Relaxed structures from a DFT study of these cases:
- bulk polar (Pca21) Hf0.5Zr0.5O2; ordered alloy, stress-free
- bulk CsCl-type IrAl; stress-free
- a shorted capacitor of polar (Pca21) Hf0.5Zr0.5O2 (001) between IrAl(110) electrodes; 8 cation planes thick, ordered alloy, CsCl-type IrAl strained to fit the film, abrupt single-domain model

They can include metastable forms, forms that only their symmetry keeps from distorting, and reference structures, such as a clean host or a free molecule. Many lattices were held, and may come from another functional. Learned potentials proposed many of the starting structures, and made any amorphous part.

A periodic stack of film and electrode (30 Al, 24 Hf, 30 Ir, 96 O and 24 Zr atoms), relaxed in r2SCAN+rVV10 with its third lattice vector free:
204
Lattice="5.2453 0 0 0.0046 15.1053 0 0.0311 7.2379 31.2519" pbc="T T T"
Zr 2.509 7.63 0.042
Hf 4.977 9.984 0.013
O 3.394 5.941 0.677
O 0.78 6.583 0.727
O 0.844 11.554 0.7
O 3.42 0.953 0.771
O 0.867 1.495 0.783
O 3.43 11.004 0.929
O 4.072 3.545 1.012
O 4.089 13.596 1.147
O 1.47 13.978 1.134
O 1.43 3.943 1.204
O 1.382 8.982 1.161
O 4.046 8.541 1.266
Hf 0.19 12.604 2.441
Hf 0.183 2.555 2.463
Zr 2.797 4.933 2.494
Hf 0.189 7.616 2.542
Zr 2.783 14.991 2.468
Zr 2.797 9.953 2.581
O 4.558 0.89 3.212
O 1.908 1.578 3.222
O 4.585 5.905 3.184
O 1.958 6.632 3.189
O 1.912 11.634 3.24
O 4.577 10.944 3.277
O 3.859 3.541 3.675
O 1.217 3.939 3.73
O 3.848 13.613 3.705
O 1.197 13.987 3.704
O 3.884 8.559 3.793
O 1.226 8.962 3.776
Zr 2.458 2.548 5.02
Hf 5.095 4.897 5.013
Zr 2.468 12.634 5.024
Hf 5.087 14.969 4.995
Zr 2.471 7.593 5.073
Hf 5.089 9.946 5.07
O 0.696 1.565 5.722
O 3.327 5.865 5.683
O 0.693 6.6 5.726
O 3.322 10.903 5.722
O 3.331 15.945 5.69
O 0.707 11.634 5.755
O 4.042 3.529 6.253
O 1.394 3.939 6.27
O 4.034 8.558 6.32
O 1.394 8.965 6.313
O 4.046 13.599 6.261
O 1.399 14.01 6.256
Hf 0.18 2.571 7.539
Hf 0.18 12.643 7.548
Zr 2.803 14.987 7.544
Zr 2.802 4.914 7.552
Hf 0.188 7.611 7.58
Zr 2.809 9.951 7.59
O 4.578 5.898 8.24
O 1.956 6.641 8.226
O 1.951 11.678 8.217
O 4.579 15.971 8.223
O 1.952 16.72 8.201
O 4.581 10.927 8.257
O 3.876 3.541 8.797
O 1.231 3.951 8.809
O 3.888 8.563 8.85
O 3.874 13.606 8.793
O 1.232 14.02 8.79
O 1.239 8.979 8.85
Zr 2.458 2.571 10.072
Hf 5.088 4.913 10.074
Zr 2.462 7.608 10.119
Hf 5.076 9.926 10.114
Zr 2.466 12.616 10.073
Hf 5.084 14.973 10.055
O 3.316 5.866 10.734
O 3.296 10.874 10.73
O 0.67 11.66 10.726
O 3.297 15.925 10.682
O 0.68 16.699 10.738
O 0.688 6.624 10.779
O 4.029 3.536 11.33
O 1.387 3.956 11.349
O 4.029 13.594 11.317
O 1.373 14.004 11.305
O 4.021 8.543 11.4
O 1.38 8.986 11.392
Zr 2.778 14.975 12.543
Zr 2.815 4.947 12.611
Hf 0.215 7.623 12.647
Hf 0.174 12.604 12.578
Hf 0.191 17.708 12.58
Zr 2.826 9.944 12.659
O 4.634 5.869 13.249
O 4.638 10.834 13.191
O 1.998 11.72 13.154
O 4.574 15.961 13.168
O 1.968 16.745 13.196
O 2.005 6.697 13.25
O 3.858 13.594 13.824
O 1.232 14.027 13.816
O 3.901 3.539 13.862
O 1.256 3.983 13.897
O 3.945 8.524 13.979
O 1.284 9.004 13.961
Hf 5.029 14.999 14.986
Hf 5.082 4.942 15.119
Zr 2.405 12.637 15.092
Zr 2.458 17.674 15.07
Zr 2.477 7.623 15.212
Hf 5.074 9.906 15.175
O 3.239 10.806 15.531
O 0.549 11.762 15.456
O 3.28 5.828 15.641
O 0.591 16.781 15.593
O 0.652 6.712 15.713
O 3.251 15.916 15.676
O 4.001 13.632 16.321
O 1.229 14.177 16.33
O 3.96 18.604 16.384
O 1.334 3.933 16.522
O 1.351 9.04 16.563
O 3.934 8.567 16.655
O 2.171 12.203 17.447
Hf 0.17 12.67 17.417
Hf 0.138 17.551 17.463
Zr 2.894 4.841 17.639
Zr 2.762 10.246 17.578
Zr 2.78 14.811 17.586
Hf 0.238 7.581 17.682
O 4.83 10.805 17.846
O 4.655 5.79 18.002
O 1.492 16.269 18.044
O 1.947 6.517 18.118
O 4.072 16.227 18.197
Al 5.203 10.915 19.751
Al 1.917 6.252 19.993
Ir 4.625 13.497 20.016
Al 3.917 16.2 20.018
Ir 1.31 16.144 20.143
Ir 2.887 18.778 20.145
Ir 4.511 6.16 20.177
Al 3.646 8.597 20.215
Ir 1.01 8.659 20.212
Al 2.004 13.511 20.197
Al 0.269 18.751 20.196
Ir 2.69 10.984 20.284
Al 0.258 14.858 22.119
Al 0.223 7.336 22.209
Al 3.75 12.373 22.169
Ir 2.903 14.892 22.221
Al 2.039 17.406 22.18
Ir 4.659 17.382 22.225
Al 3.747 19.932 22.203
Ir 2.843 7.323 22.289
Al 1.939 9.84 22.292
Ir 4.592 9.872 22.311
Ir 1.086 12.382 22.275
Ir 1.124 19.932 22.259
Al 1.993 6.055 24.337
Ir 4.62 6.069 24.307
Ir 1.112 8.588 24.345
Al 3.729 8.598 24.331
Al 0.221 11.139 24.333
Ir 2.845 11.134 24.327
Al 1.984 13.637 24.294
Ir 4.599 13.646 24.311
Ir 1.134 16.135 24.306
Al 3.763 16.134 24.312
Al 0.271 18.647 24.321
Ir 2.885 18.634 24.296
Al 0.271 7.331 26.362
Ir 2.904 7.303 26.386
Al 1.976 9.872 26.41
Ir 4.591 9.882 26.393
Ir 1.11 12.372 26.392
Ir 2.872 14.893 26.383
Ir 4.625 17.394 26.399
Ir 1.125 19.91 26.382
Al 3.744 19.887 26.351
Al 3.722 12.392 26.451
Al 0.235 14.857 26.47
Al 1.993 17.361 26.466
Ir 1.211 8.506 28.34
Ir 4.688 21.144 28.263
Ir 2.837 18.78 28.372
Al 3.686 8.632 28.477
Ir 2.859 11.022 28.487
Al 0.148 11.111 28.485
Ir 4.549 13.512 28.549
Al 1.962 13.64 28.477
Al 3.838 16.019 28.506
Ir 1.079 16.072 28.521
Al 0.359 18.588 28.57
Al 2.094 21.278 28.688
O 4.838 8.662 29.809
O 4.364 18.702 29.884
O 0.823 20.863 29.924
O 1.189 11.105 29.975
O 3.417 21.456 29.973
O 3.404 16.322 30.177
Zr 2.486 9.794 31.225
Hf 5.148 12.273 31.212
Zr 2.598 19.793 31.175
Hf 5.118 22.254 31.216
